Relaxed structures from a DFT study of an adlayer of atomic Cl on Al/Ir-terminated IrAl(110)

They can include metastable forms and reference structures, such as a clean host or a free molecule. Learned potentials proposed many of the starting structures, and made any amorphous part.

A slab (Al32ClIr32), relaxed in rev-vdW-DF2 with the first 32 atoms held:
65
Lattice="10.4141 0 0 -3.4714 9.8185 0 0 0 22.5" pbc="T T F"
Ir 0.868 1.227 6
Al 3.471 1.227 6
Ir 6.075 1.227 6
Al 8.678 1.227 6
Al 0 3.682 6
Ir 2.603 3.682 6
Al 5.207 3.682 6
Ir 7.81 3.682 6
Ir -0.868 6.136 6
Al 1.736 6.136 6
Ir 4.339 6.136 6
Al 6.943 6.136 6
Al -1.736 8.591 6
Ir 0.868 8.591 6
Al 3.471 8.591 6
Ir 6.075 8.591 6
Al 0 0 8.126
Ir 2.603 0 8.126
Al 5.207 0 8.126
Ir 7.81 0 8.126
Ir -0.868 2.455 8.126
Al 1.736 2.455 8.126
Ir 4.339 2.455 8.126
Al 6.943 2.455 8.126
Al -1.736 4.909 8.126
Ir 0.868 4.909 8.126
Al 3.471 4.909 8.126
Ir 6.075 4.909 8.126
Ir -2.603 7.364 8.126
Al 0 7.364 8.126
Ir 2.603 7.364 8.126
Al 5.207 7.364 8.126
Ir 0.873 1.226 10.197
Ir 6.095 1.213 10.242
Ir 2.603 3.682 10.191
Ir 7.814 3.679 10.197
Ir -0.867 6.136 10.195
Ir 4.342 6.132 10.198
Ir 0.871 8.588 10.196
Ir 6.059 8.602 10.208
Al 3.475 1.224 10.264
Al 8.687 1.231 10.278
Al 0.008 3.689 10.265
Al 5.211 3.679 10.265
Al 1.732 6.127 10.265
Al 6.944 6.138 10.272
Al -1.737 8.589 10.272
Al 3.471 8.582 10.279
Ir -0.842 2.48 12.26
Ir 4.337 2.455 12.256
Ir 0.876 4.904 12.282
Ir 6.087 4.897 12.276
Ir 2.587 7.331 12.262
Ir -2.587 7.352 12.274
Ir 4.45 9.743 12.298
Ir -0.852 9.812 12.276
Al 1.754 2.458 12.536
Al 6.96 2.478 12.513
Al -1.721 4.919 12.542
Al 3.475 4.89 12.536
Al -0.005 7.347 12.542
Al 5.227 7.315 12.514
Al -3.417 9.815 12.513
Al 1.721 9.793 12.503
Cl 6.815 0.739 14.384

A slab (Al32ClIr32), relaxed in rev-vdW-DF2 with the first 32 atoms held:
65
Lattice="10.4141 0 0 -3.4714 9.8185 0 0 0 22.5" pbc="T T F"
Ir 0.868 1.227 6
Al 3.471 1.227 6
Ir 6.075 1.227 6
Al 8.678 1.227 6
Al 0 3.682 6
Ir 2.603 3.682 6
Al 5.207 3.682 6
Ir 7.81 3.682 6
Ir -0.868 6.136 6
Al 1.736 6.136 6
Ir 4.339 6.136 6
Al 6.943 6.136 6
Al -1.736 8.591 6
Ir 0.868 8.591 6
Al 3.471 8.591 6
Ir 6.075 8.591 6
Al 0 0 8.126
Ir 2.603 0 8.126
Al 5.207 0 8.126
Ir 7.81 0 8.126
Ir -0.868 2.455 8.126
Al 1.736 2.455 8.126
Ir 4.339 2.455 8.126
Al 6.943 2.455 8.126
Al -1.736 4.909 8.126
Ir 0.868 4.909 8.126
Al 3.471 4.909 8.126
Ir 6.075 4.909 8.126
Ir -2.603 7.364 8.126
Al 0 7.364 8.126
Ir 2.603 7.364 8.126
Al 5.207 7.364 8.126
Ir 0.867 1.228 10.191
Ir 6.079 1.225 10.197
Ir 2.606 3.677 10.198
Ir 7.811 3.681 10.196
Ir -0.865 6.134 10.197
Ir 4.323 6.148 10.208
Ir 0.888 8.577 10.242
Ir 6.08 8.59 10.198
Al 3.475 1.225 10.265
Al 8.685 1.235 10.265
Al -0.005 3.672 10.265
Al 5.208 3.684 10.272
Al 1.735 6.127 10.279
Al 6.941 6.134 10.272
Al -1.732 8.588 10.265
Al 3.48 8.595 10.279
Ir 2.602 0.002 12.256
Ir 7.836 0.026 12.261
Ir -0.861 2.449 12.283
Ir 4.35 2.443 12.276
Ir 0.851 4.876 12.261
Ir 6.091 4.898 12.274
Ir 2.713 7.285 12.297
Ir -2.589 7.357 12.276
Al 0.018 0.003 12.536
Al 5.225 0.023 12.508
Al 1.738 2.436 12.536
Al 6.957 2.465 12.542
Al 3.492 4.859 12.514
Al 8.674 4.892 12.542
Al -0.017 7.339 12.51
Al 5.26 7.361 12.514
Cl 1.585 8.074 14.382

A slab (Al32Cl3Ir32), relaxed in rev-vdW-DF2 with the first 32 atoms held:
67
Lattice="10.4141 0 0 -3.4714 9.8185 0 0 0 22.5" pbc="T T F"
Ir 0.868 1.227 6
Al 3.471 1.227 6
Ir 6.075 1.227 6
Al 8.678 1.227 6
Al 0 3.682 6
Ir 2.603 3.682 6
Al 5.207 3.682 6
Ir 7.81 3.682 6
Ir -0.868 6.136 6
Al 1.736 6.136 6
Ir 4.339 6.136 6
Al 6.943 6.136 6
Al -1.736 8.591 6
Ir 0.868 8.591 6
Al 3.471 8.591 6
Ir 6.075 8.591 6
Al 0 0 8.126
Ir 2.603 0 8.126
Al 5.207 0 8.126
Ir 7.81 0 8.126
Ir -0.868 2.455 8.126
Al 1.736 2.455 8.126
Ir 4.339 2.455 8.126
Al 6.943 2.455 8.126
Al -1.736 4.909 8.126
Ir 0.868 4.909 8.126
Al 3.471 4.909 8.126
Ir 6.075 4.909 8.126
Ir -2.603 7.364 8.126
Al 0 7.364 8.126
Ir 2.603 7.364 8.126
Al 5.207 7.364 8.126
Ir 0.862 1.232 10.189
Ir 6.069 1.23 10.188
Al 8.677 1.239 10.242
Ir 2.572 3.7 10.244
Ir 7.79 3.695 10.239
Ir -0.866 6.134 10.209
Ir 4.335 6.144 10.226
Ir 0.88 8.584 10.206
Ir 6.063 8.597 10.201
Al 3.458 1.222 10.252
Al -0.017 3.686 10.259
Al 5.195 3.684 10.251
Al 1.73 6.151 10.29
Al 6.938 6.15 10.273
Al -1.736 8.599 10.254
Al 3.475 8.596 10.262
Ir 7.804 0.062 12.24
Ir 4.314 2.447 12.233
Ir 9.529 2.452 12.245
Ir 2.564 0.02 12.273
Ir 0.72 4.986 12.295
Ir 5.931 4.986 12.269
Ir -2.626 7.425 12.261
Ir 2.522 7.491 12.299
Al 10.398 0.034 12.55
Al 5.15 0.059 12.516
Al 1.697 2.416 12.526
Al 6.908 2.456 12.52
Al 3.41 4.937 12.455
Al 8.606 4.955 12.499
Al -0.051 7.428 12.547
Al 5.213 7.417 12.611
Cl 1.881 4.151 14.358
Cl 7.043 4.166 14.384
Cl 3.741 7.272 14.477

A slab (Al32Cl3Ir32), relaxed in rev-vdW-DF2 with the first 32 atoms held:
67
Lattice="10.4141 0 0 -3.4714 9.8185 0 0 0 22.5" pbc="T T F"
Ir 0.868 1.227 6
Al 3.471 1.227 6
Ir 6.075 1.227 6
Al 8.678 1.227 6
Al 0 3.682 6
Ir 2.603 3.682 6
Al 5.207 3.682 6
Ir 7.81 3.682 6
Ir -0.868 6.136 6
Al 1.736 6.136 6
Ir 4.339 6.136 6
Al 6.943 6.136 6
Al -1.736 8.591 6
Ir 0.868 8.591 6
Al 3.471 8.591 6
Ir 6.075 8.591 6
Al 0 0 8.126
Ir 2.603 0 8.126
Al 5.207 0 8.126
Ir 7.81 0 8.126
Ir -0.868 2.455 8.126
Al 1.736 2.455 8.126
Ir 4.339 2.455 8.126
Al 6.943 2.455 8.126
Al -1.736 4.909 8.126
Ir 0.868 4.909 8.126
Al 3.471 4.909 8.126
Ir 6.075 4.909 8.126
Ir -2.603 7.364 8.126
Al 0 7.364 8.126
Ir 2.603 7.364 8.126
Al 5.207 7.364 8.126
Ir 0.847 1.24 10.205
Ir 6.075 1.226 10.189
Al 8.678 1.231 10.245
Ir 2.586 3.693 10.241
Al 5.204 3.684 10.244
Ir 7.821 3.671 10.238
Ir -0.86 6.13 10.207
Ir 4.317 6.159 10.222
Ir 0.883 8.582 10.206
Ir 6.067 8.589 10.201
Al 3.461 1.227 10.257
Al -0.003 3.685 10.268
Al 1.731 6.146 10.282
Al 6.943 6.139 10.256
Al -1.736 8.594 10.26
Al 3.472 8.593 10.252
Ir 7.802 0.03 12.22
Ir 6.039 4.923 12.237
Ir 2.59 0.01 12.267
Ir -0.785 2.381 12.273
Ir 4.339 2.455 12.254
Ir 0.75 4.982 12.281
Ir 7.791 7.382 12.272
Ir 2.534 7.473 12.294
Al 5.164 0.051 12.51
Al 6.903 2.471 12.518
Al 3.474 4.909 12.451
Al 8.622 4.948 12.533
Al -0.046 7.411 12.536
Al -3.453 9.793 12.52
Al 1.754 2.42 12.568
Al 5.241 7.361 12.595
Cl 8.508 3.138 14.382
Cl 1.842 4.149 14.377
Cl 3.769 7.192 14.456

A slab (Al32Cl5Ir32), relaxed in rev-vdW-DF2 with the first 32 atoms held:
69
Lattice="10.4141 0 0 -3.4714 9.8185 0 0 0 22.5" pbc="T T F"
Ir 0.868 1.227 6
Al 3.471 1.227 6
Ir 6.075 1.227 6
Al 8.678 1.227 6
Al 0 3.682 6
Ir 2.603 3.682 6
Al 5.207 3.682 6
Ir 7.81 3.682 6
Ir -0.868 6.136 6
Al 1.736 6.136 6
Ir 4.339 6.136 6
Al 6.943 6.136 6
Al -1.736 8.591 6
Ir 0.868 8.591 6
Al 3.471 8.591 6
Ir 6.075 8.591 6
Al 0 0 8.126
Ir 2.603 0 8.126
Al 5.207 0 8.126
Ir 7.81 0 8.126
Ir -0.868 2.455 8.126
Al 1.736 2.455 8.126
Ir 4.339 2.455 8.126
Al 6.943 2.455 8.126
Al -1.736 4.909 8.126
Ir 0.868 4.909 8.126
Al 3.471 4.909 8.126
Ir 6.075 4.909 8.126
Ir -2.603 7.364 8.126
Al 0 7.364 8.126
Ir 2.603 7.364 8.126
Al 5.207 7.364 8.126
Ir 0.848 1.246 10.235
Ir 6.067 1.24 10.222
Ir 2.593 3.688 10.23
Ir 7.805 3.684 10.216
Ir -0.866 6.132 10.198
Al 1.727 6.135 10.231
Ir 4.325 6.142 10.195
Al 6.935 6.148 10.237
Al -1.757 8.594 10.242
Ir 0.837 8.609 10.226
Al 3.467 8.608 10.229
Ir 6.043 8.61 10.22
Al 3.458 1.246 10.269
Al 8.66 1.247 10.283
Al -0.009 3.693 10.286
Al 5.203 3.689 10.262
Ir 6.03 4.994 12.243
Ir 2.576 7.401 12.179
Ir 7.737 7.396 12.235
Ir 2.445 0.079 12.254
Ir 7.649 0.07 12.274
Ir 4.214 2.578 12.283
Ir 9.396 2.578 12.31
Ir 0.771 5.058 12.286
Al 10.324 0.032 12.45
Al 5.12 0.055 12.434
Al 8.602 4.997 12.527
Al -0.103 7.415 12.484
Al 1.661 2.506 12.557
Al 6.867 2.507 12.635
Al 3.454 4.978 12.585
Al 5.173 7.389 12.588
Cl 0.149 9.016 14.336
Cl 0.172 2.031 14.431
Cl 4.983 8.899 14.443
Cl 5.41 2.344 14.495
Cl 2.039 5.009 14.469

A slab (Al32Cl5Ir32), relaxed in rev-vdW-DF2 with the first 32 atoms held:
69
Lattice="10.4141 0 0 -3.4714 9.8185 0 0 0 22.5" pbc="T T F"
Ir 0.868 1.227 6
Al 3.471 1.227 6
Ir 6.075 1.227 6
Al 8.678 1.227 6
Al 0 3.682 6
Ir 2.603 3.682 6
Al 5.207 3.682 6
Ir 7.81 3.682 6
Ir -0.868 6.136 6
Al 1.736 6.136 6
Ir 4.339 6.136 6
Al 6.943 6.136 6
Al -1.736 8.591 6
Ir 0.868 8.591 6
Al 3.471 8.591 6
Ir 6.075 8.591 6
Al 0 0 8.126
Ir 2.603 0 8.126
Al 5.207 0 8.126
Ir 7.81 0 8.126
Ir -0.868 2.455 8.126
Al 1.736 2.455 8.126
Ir 4.339 2.455 8.126
Al 6.943 2.455 8.126
Al -1.736 4.909 8.126
Ir 0.868 4.909 8.126
Al 3.471 4.909 8.126
Ir 6.075 4.909 8.126
Ir -2.603 7.364 8.126
Al 0 7.364 8.126
Ir 2.603 7.364 8.126
Al 5.207 7.364 8.126
Ir 0.867 1.234 10.21
Ir 6.067 1.238 10.225
Al 8.661 1.234 10.246
Ir 2.587 3.688 10.23
Ir 7.777 3.709 10.234
Ir -0.861 6.13 10.207
Ir 4.342 6.136 10.194
Al 6.939 6.148 10.232
Al -1.747 8.607 10.232
Ir 0.826 8.616 10.245
Al 3.453 8.594 10.233
Ir 6.046 8.61 10.223
Al 3.458 1.249 10.277
Al -0.01 3.681 10.255
Al 5.197 3.69 10.271
Al 1.719 6.137 10.255
Ir 9.458 2.479 12.23
Ir 2.566 7.383 12.222
Ir 7.777 7.421 12.19
Ir 2.445 0.09 12.295
Ir 7.649 0.065 12.261
Ir 4.21 2.579 12.279
Ir 0.713 4.973 12.307
Ir 5.977 5.056 12.28
Al 5.125 0.05 12.465
Al 10.325 0.056 12.468
Al 8.623 4.948 12.545
Al 3.405 4.987 12.462
Al -0.052 7.38 12.511
Al 5.14 7.425 12.51
Al 1.663 2.493 12.614
Al 6.87 2.475 12.551
Cl 5.386 2.106 14.434
Cl 0.049 8.975 14.371
Cl 5.212 8.972 14.39
Cl 1.36 3.931 14.493
Cl 7.282 4.938 14.452

A slab (Al32Cl5Ir32), relaxed in rev-vdW-DF2 with the first 32 atoms held:
69
Lattice="10.4141 0 0 -3.4714 9.8185 0 0 0 22.5" pbc="T T F"
Ir 0.868 1.227 6
Al 3.471 1.227 6
Ir 6.075 1.227 6
Al 8.678 1.227 6
Al 0 3.682 6
Ir 2.603 3.682 6
Al 5.207 3.682 6
Ir 7.81 3.682 6
Ir -0.868 6.136 6
Al 1.736 6.136 6
Ir 4.339 6.136 6
Al 6.943 6.136 6
Al -1.736 8.591 6
Ir 0.868 8.591 6
Al 3.471 8.591 6
Ir 6.075 8.591 6
Al 0 0 8.126
Ir 2.603 0 8.126
Al 5.207 0 8.126
Ir 7.81 0 8.126
Ir -0.868 2.455 8.126
Al 1.736 2.455 8.126
Ir 4.339 2.455 8.126
Al 6.943 2.455 8.126
Al -1.736 4.909 8.126
Ir 0.868 4.909 8.126
Al 3.471 4.909 8.126
Ir 6.075 4.909 8.126
Ir -2.603 7.364 8.126
Al 0 7.364 8.126
Ir 2.603 7.364 8.126
Al 5.207 7.364 8.126
Ir 0.85 1.247 10.231
Ir 6.068 1.24 10.23
Ir 2.605 3.675 10.207
Al 5.199 3.679 10.24
Ir 7.808 3.679 10.222
Ir -0.899 6.149 10.217
Al 1.723 6.14 10.226
Ir 4.329 6.148 10.189
Al 6.937 6.147 10.242
Ir 0.841 8.615 10.229
Al 3.463 8.597 10.24
Ir 6.063 8.593 10.219
Al 3.457 1.245 10.278
Al 8.663 1.237 10.292
Al -0.006 3.691 10.256
Al -1.753 8.603 10.264
Ir 0.819 4.985 12.228
Ir 6 4.964 12.207
Ir 2.554 7.37 12.215
Ir 7.641 0.042 12.284
Ir 2.452 0.106 12.27
Ir 4.23 2.592 12.296
Ir 9.434 2.597 12.313
Ir 7.663 7.436 12.269
Al 10.319 0.051 12.419
Al 5.117 0.045 12.456
Al 3.387 4.986 12.486
Al -0.041 7.397 12.452
Al 1.691 2.527 12.625
Al 6.905 2.477 12.592
Al 8.63 4.983 12.551
Al 5.129 7.383 12.611
Cl 0.212 9.156 14.337
Cl 0.236 2.356 14.493
Cl 5.489 2.474 14.474
Cl -2.055 6.359 14.453
Cl 4.815 8.818 14.481

A slab (Al32Cl6Ir32), relaxed in rev-vdW-DF2 with the first 32 atoms held:
70
Lattice="10.4141 0 0 -3.4714 9.8185 0 0 0 22.5" pbc="T T F"
Ir 0.868 1.227 6
Al 3.471 1.227 6
Ir 6.075 1.227 6
Al 8.678 1.227 6
Al 0 3.682 6
Ir 2.603 3.682 6
Al 5.207 3.682 6
Ir 7.81 3.682 6
Ir -0.868 6.136 6
Al 1.736 6.136 6
Ir 4.339 6.136 6
Al 6.943 6.136 6
Al -1.736 8.591 6
Ir 0.868 8.591 6
Al 3.471 8.591 6
Ir 6.075 8.591 6
Al 0 0 8.126
Ir 2.603 0 8.126
Al 5.207 0 8.126
Ir 7.81 0 8.126
Ir -0.868 2.455 8.126
Al 1.736 2.455 8.126
Ir 4.339 2.455 8.126
Al 6.943 2.455 8.126
Al -1.736 4.909 8.126
Ir 0.868 4.909 8.126
Al 3.471 4.909 8.126
Ir 6.075 4.909 8.126
Ir -2.603 7.364 8.126
Al 0 7.364 8.126
Ir 2.603 7.364 8.126
Al 5.207 7.364 8.126
Ir 0.85 1.238 10.236
Al 8.673 1.233 10.227
Ir 6.043 1.252 10.22
Ir 2.582 3.689 10.228
Al 5.188 3.687 10.222
Ir 7.815 3.687 10.203
Ir -0.885 6.148 10.236
Al 6.937 6.143 10.227
Ir 4.308 6.161 10.22
Ir 0.846 8.599 10.228
Al 3.452 8.596 10.222
Ir 6.079 8.596 10.203
Al 3.444 1.235 10.267
Al -0.013 3.688 10.283
Al 1.709 6.144 10.267
Al -1.749 8.597 10.283
Ir 7.736 0.031 12.181
Ir 6 4.94 12.181
Ir 2.44 0.107 12.288
Ir 9.362 2.501 12.284
Ir 4.206 2.581 12.255
Ir 0.704 5.016 12.288
Ir 7.626 7.41 12.284
Ir 2.47 7.491 12.255
Al 5.121 0.069 12.456
Al 6.845 2.507 12.487
Al 3.385 4.978 12.457
Al 5.11 7.416 12.487
Al 10.336 0.016 12.595
Al 1.657 2.526 12.575
Al 8.601 4.925 12.595
Al -0.079 7.435 12.575
Cl 5.447 1.924 14.372
Cl 1.532 4.036 14.447
Cl 3.711 6.833 14.372
Cl -0.205 8.945 14.447
Cl 9.766 1.288 14.474
Cl 8.03 6.197 14.474

A slab (Al32Cl6Ir32), relaxed in rev-vdW-DF2 with the first 32 atoms held:
70
Lattice="10.4141 0 0 -3.4714 9.8185 0 0 0 22.5" pbc="T T F"
Ir 0.868 1.227 6
Al 3.471 1.227 6
Ir 6.075 1.227 6
Al 8.678 1.227 6
Al 0 3.682 6
Ir 2.603 3.682 6
Al 5.207 3.682 6
Ir 7.81 3.682 6
Ir -0.868 6.136 6
Al 1.736 6.136 6
Ir 4.339 6.136 6
Al 6.943 6.136 6
Al -1.736 8.591 6
Ir 0.868 8.591 6
Al 3.471 8.591 6
Ir 6.075 8.591 6
Al 0 0 8.126
Ir 2.603 0 8.126
Al 5.207 0 8.126
Ir 7.81 0 8.126
Ir -0.868 2.455 8.126
Al 1.736 2.455 8.126
Ir 4.339 2.455 8.126
Al 6.943 2.455 8.126
Al -1.736 4.909 8.126
Ir 0.868 4.909 8.126
Al 3.471 4.909 8.126
Ir 6.075 4.909 8.126
Ir -2.603 7.364 8.126
Al 0 7.364 8.126
Ir 2.603 7.364 8.126
Al 5.207 7.364 8.126
Ir 0.865 1.22 10.203
Al 3.464 1.229 10.228
Ir 6.072 1.22 10.203
Al 8.671 1.23 10.228
Al -0.01 3.698 10.222
Ir 2.571 3.702 10.22
Al 5.197 3.697 10.222
Ir 7.778 3.702 10.22
Ir -0.882 6.154 10.228
Ir 4.326 6.154 10.228
Ir 0.851 8.603 10.236
Ir 6.059 8.603 10.236
Al 1.721 6.159 10.267
Al 6.928 6.159 10.267
Al -1.746 8.601 10.283
Al 3.461 8.601 10.283
Ir 4.286 2.513 12.18
Ir 9.493 2.514 12.181
Ir 2.497 0.157 12.285
Ir 7.704 0.157 12.284
Ir 0.706 4.991 12.254
Ir 5.912 4.99 12.254
Ir 2.449 7.482 12.288
Ir 7.655 7.483 12.288
Al 1.656 2.527 12.486
Al 6.863 2.527 12.488
Al 3.379 4.966 12.453
Al 8.587 4.967 12.453
Al 5.164 0.067 12.595
Al 10.371 0.067 12.596
Al -0.094 7.412 12.576
Al 5.113 7.411 12.577
Cl 1.73 4.033 14.371
Cl 6.925 4.028 14.374
Cl -1.562 7.023 14.447
Cl 3.648 7.026 14.447
Cl 3.778 0.167 14.477
Cl 8.985 0.171 14.477

A slab (Al32Cl6Ir32), relaxed in rev-vdW-DF2 with the first 32 atoms held:
70
Lattice="10.4141 0 0 -3.4714 9.8185 0 0 0 22.5" pbc="T T F"
Ir 0.868 1.227 6
Al 3.471 1.227 6
Ir 6.075 1.227 6
Al 8.678 1.227 6
Al 0 3.682 6
Ir 2.603 3.682 6
Al 5.207 3.682 6
Ir 7.81 3.682 6
Ir -0.868 6.136 6
Al 1.736 6.136 6
Ir 4.339 6.136 6
Al 6.943 6.136 6
Al -1.736 8.591 6
Ir 0.868 8.591 6
Al 3.471 8.591 6
Ir 6.075 8.591 6
Al 0 0 8.126
Ir 2.603 0 8.126
Al 5.207 0 8.126
Ir 7.81 0 8.126
Ir -0.868 2.455 8.126
Al 1.736 2.455 8.126
Ir 4.339 2.455 8.126
Al 6.943 2.455 8.126
Al -1.736 4.909 8.126
Ir 0.868 4.909 8.126
Al 3.471 4.909 8.126
Ir 6.075 4.909 8.126
Ir -2.603 7.364 8.126
Al 0 7.364 8.126
Ir 2.603 7.364 8.126
Al 5.207 7.364 8.126
Ir 0.839 1.248 10.242
Ir 6.068 1.241 10.219
Ir 2.593 3.689 10.222
Al 5.194 3.681 10.243
Ir 7.798 3.691 10.226
Ir -0.883 6.138 10.219
Al 1.721 6.131 10.22
Ir 4.325 6.147 10.194
Al 6.939 6.149 10.243
Ir 0.836 8.614 10.22
Al 3.472 8.607 10.221
Ir 6.064 8.598 10.222
Al 3.455 1.247 10.26
Al 8.659 1.239 10.279
Al -0.017 3.696 10.279
Al -1.76 8.6 10.26
Ir 5.979 4.977 12.213
Ir 2.561 7.394 12.164
Ir 2.457 0.103 12.251
Ir 7.638 0.057 12.271
Ir 4.209 2.582 12.274
Ir 9.371 2.579 12.304
Ir 0.757 5.053 12.271
Ir 7.647 7.444 12.273
Al 5.113 0.061 12.43
Al -0.089 7.432 12.43
Al 10.321 0.061 12.505
Al 1.647 2.522 12.509
Al 6.853 2.482 12.604
Al 3.403 4.972 12.588
Al 8.622 4.985 12.604
Al 5.125 7.407 12.588
Cl 0.215 9.053 14.313
Cl 0.052 1.813 14.407
Cl 5.435 2.427 14.484
Cl 1.986 4.902 14.476
Cl -2.212 6.339 14.484
Cl 4.724 8.77 14.477

A slab (Al32Cl7Ir32), relaxed in rev-vdW-DF2 with the first 32 atoms held:
71
Lattice="10.4141 0 0 -3.4714 9.8185 0 0 0 22.5" pbc="T T F"
Ir 0.868 1.227 6
Al 3.471 1.227 6
Ir 6.075 1.227 6
Al 8.678 1.227 6
Al 0 3.682 6
Ir 2.603 3.682 6
Al 5.207 3.682 6
Ir 7.81 3.682 6
Ir -0.868 6.136 6
Al 1.736 6.136 6
Ir 4.339 6.136 6
Al 6.943 6.136 6
Al -1.736 8.591 6
Ir 0.868 8.591 6
Al 3.471 8.591 6
Ir 6.075 8.591 6
Al 0 0 8.126
Ir 2.603 0 8.126
Al 5.207 0 8.126
Ir 7.81 0 8.126
Ir -0.868 2.455 8.126
Al 1.736 2.455 8.126
Ir 4.339 2.455 8.126
Al 6.943 2.455 8.126
Al -1.736 4.909 8.126
Ir 0.868 4.909 8.126
Al 3.471 4.909 8.126
Ir 6.075 4.909 8.126
Ir -2.603 7.364 8.126
Al 0 7.364 8.126
Ir 2.603 7.364 8.126
Al 5.207 7.364 8.126
Ir 0.845 1.244 10.2
Al 3.468 1.227 10.238
Ir 6.08 1.22 10.214
Al 8.673 1.227 10.242
Al -0.002 3.687 10.242
Ir 2.617 3.669 10.229
Al 5.211 3.675 10.246
Ir 7.811 3.681 10.224
Ir -0.859 6.134 10.214
Al 1.738 6.127 10.234
Ir 4.335 6.14 10.232
Al 6.951 6.135 10.246
Al -1.737 8.595 10.238
Al 3.481 8.592 10.234
Ir 6.091 8.583 10.229
Ir 0.856 8.599 10.252
Ir 2.557 0.033 12.239
Ir 7.707 0.085 12.23
Ir -0.787 2.397 12.247
Ir 6.189 4.829 12.226
Ir 0.753 4.979 12.23
Ir 2.695 7.3 12.211
Ir 4.248 2.516 12.253
Ir 7.722 7.43 12.253
Al 5.187 0.032 12.485
Al -0.037 7.373 12.485
Al 1.734 2.493 12.57
Al 3.478 4.925 12.625
Al 5.194 7.352 12.626
Al 6.906 9.807 12.571
Al 6.921 2.452 12.742
Al -1.741 4.931 12.742
Cl 1.474 8.162 14.308
Cl 1.727 4.203 14.428
Cl 5.158 5.559 14.425
Cl 5.293 9.244 14.428
Cl 5.266 1.996 14.483
Cl 8.693 3.058 14.473
Cl -1.861 6.645 14.483

A slab (Al32Cl7Ir32), relaxed in rev-vdW-DF2 with the first 32 atoms held:
71
Lattice="10.4141 0 0 -3.4714 9.8185 0 0 0 22.5" pbc="T T F"
Ir 0.868 1.227 6
Al 3.471 1.227 6
Ir 6.075 1.227 6
Al 8.678 1.227 6
Al 0 3.682 6
Ir 2.603 3.682 6
Al 5.207 3.682 6
Ir 7.81 3.682 6
Ir -0.868 6.136 6
Al 1.736 6.136 6
Ir 4.339 6.136 6
Al 6.943 6.136 6
Al -1.736 8.591 6
Ir 0.868 8.591 6
Al 3.471 8.591 6
Ir 6.075 8.591 6
Al 0 0 8.126
Ir 2.603 0 8.126
Al 5.207 0 8.126
Ir 7.81 0 8.126
Ir -0.868 2.455 8.126
Al 1.736 2.455 8.126
Ir 4.339 2.455 8.126
Al 6.943 2.455 8.126
Al -1.736 4.909 8.126
Ir 0.868 4.909 8.126
Al 3.471 4.909 8.126
Ir 6.075 4.909 8.126
Ir -2.603 7.364 8.126
Al 0 7.364 8.126
Ir 2.603 7.364 8.126
Al 5.207 7.364 8.126
Ir 0.842 1.246 10.242
Ir 6.067 1.23 10.217
Ir 2.594 3.683 10.219
Al 5.192 3.674 10.245
Ir 7.794 3.693 10.205
Ir -0.873 6.143 10.217
Al 1.738 6.13 10.222
Ir 4.35 6.128 10.225
Al 6.946 6.154 10.245
Ir 0.837 8.613 10.23
Al 3.479 8.592 10.222
Ir 6.071 8.599 10.219
Al 3.458 1.245 10.251
Al 8.66 1.242 10.267
Al -0.02 3.694 10.268
Al -1.757 8.598 10.251
Ir 2.466 0.098 12.238
Ir 6.122 4.877 12.216
Ir 2.621 7.352 12.168
Ir 7.661 0.064 12.256
Ir 4.198 2.574 12.265
Ir 9.378 2.574 12.288
Ir 0.758 5.03 12.256
Ir 7.652 7.458 12.265
Al 5.144 0.041 12.424
Al -0.059 7.411 12.425
Al 10.322 0.055 12.514
Al 1.653 2.523 12.516
Al 6.855 2.466 12.648
Al 8.64 4.989 12.645
Al 3.411 4.96 12.723
Al 5.139 7.406 12.728
Cl 0.27 9.016 14.268
Cl 0.087 1.786 14.381
Cl 5.146 5.577 14.423
Cl 5.377 2.162 14.469
Cl 1.814 4.753 14.499
Cl -1.975 6.486 14.468
Cl 4.805 8.988 14.501

A slab (Al32Cl7Ir32), relaxed in rev-vdW-DF2 with the first 32 atoms held:
71
Lattice="10.4141 0 0 -3.4714 9.8185 0 0 0 22.5" pbc="T T F"
Ir 0.868 1.227 6
Al 3.471 1.227 6
Ir 6.075 1.227 6
Al 8.678 1.227 6
Al 0 3.682 6
Ir 2.603 3.682 6
Al 5.207 3.682 6
Ir 7.81 3.682 6
Ir -0.868 6.136 6
Al 1.736 6.136 6
Ir 4.339 6.136 6
Al 6.943 6.136 6
Al -1.736 8.591 6
Ir 0.868 8.591 6
Al 3.471 8.591 6
Ir 6.075 8.591 6
Al 0 0 8.126
Ir 2.603 0 8.126
Al 5.207 0 8.126
Ir 7.81 0 8.126
Ir -0.868 2.455 8.126
Al 1.736 2.455 8.126
Ir 4.339 2.455 8.126
Al 6.943 2.455 8.126
Al -1.736 4.909 8.126
Ir 0.868 4.909 8.126
Al 3.471 4.909 8.126
Ir 6.075 4.909 8.126
Ir -2.603 7.364 8.126
Al 0 7.364 8.126
Ir 2.603 7.364 8.126
Al 5.207 7.364 8.126
Ir 0.874 1.232 10.212
Al 3.466 1.228 10.226
Ir 6.082 1.222 10.23
Al 8.694 1.227 10.235
Ir 2.555 3.716 10.249
Al 5.205 3.687 10.226
Ir 7.812 3.677 10.226
Ir -0.885 6.148 10.21
Ir 4.337 6.129 10.213
Ir 0.873 8.591 10.226
Al 3.477 8.577 10.235
Ir 6.076 8.59 10.219
Al -0.019 3.693 10.257
Al 6.93 6.135 10.251
Al 1.719 6.151 10.257
Al -1.739 8.603 10.251
Ir 4.338 2.455 12.185
Ir 9.434 2.507 12.246
Ir -2.546 7.323 12.246
Ir 2.517 7.452 12.246
Ir 4.449 9.741 12.198
Ir 2.472 0.095 12.257
Ir 0.716 5.017 12.277
Ir 5.941 5.002 12.257
Al 5.181 0.041 12.531
Al 1.688 2.478 12.459
Al 6.895 2.465 12.531
Al 3.433 4.947 12.459
Al 8.6 4.899 12.604
Al -0.017 7.441 12.604
Al 10.39 0.02 12.794
Al 5.181 7.38 12.794
Cl 6.747 0.752 14.335
Cl 1.978 4.124 14.291
Cl 7.05 4.402 14.44
Cl -0.066 9.068 14.44
Cl -0.297 1.649 14.505
Cl 3.553 7.094 14.504
Cl 6.971 7.957 14.499
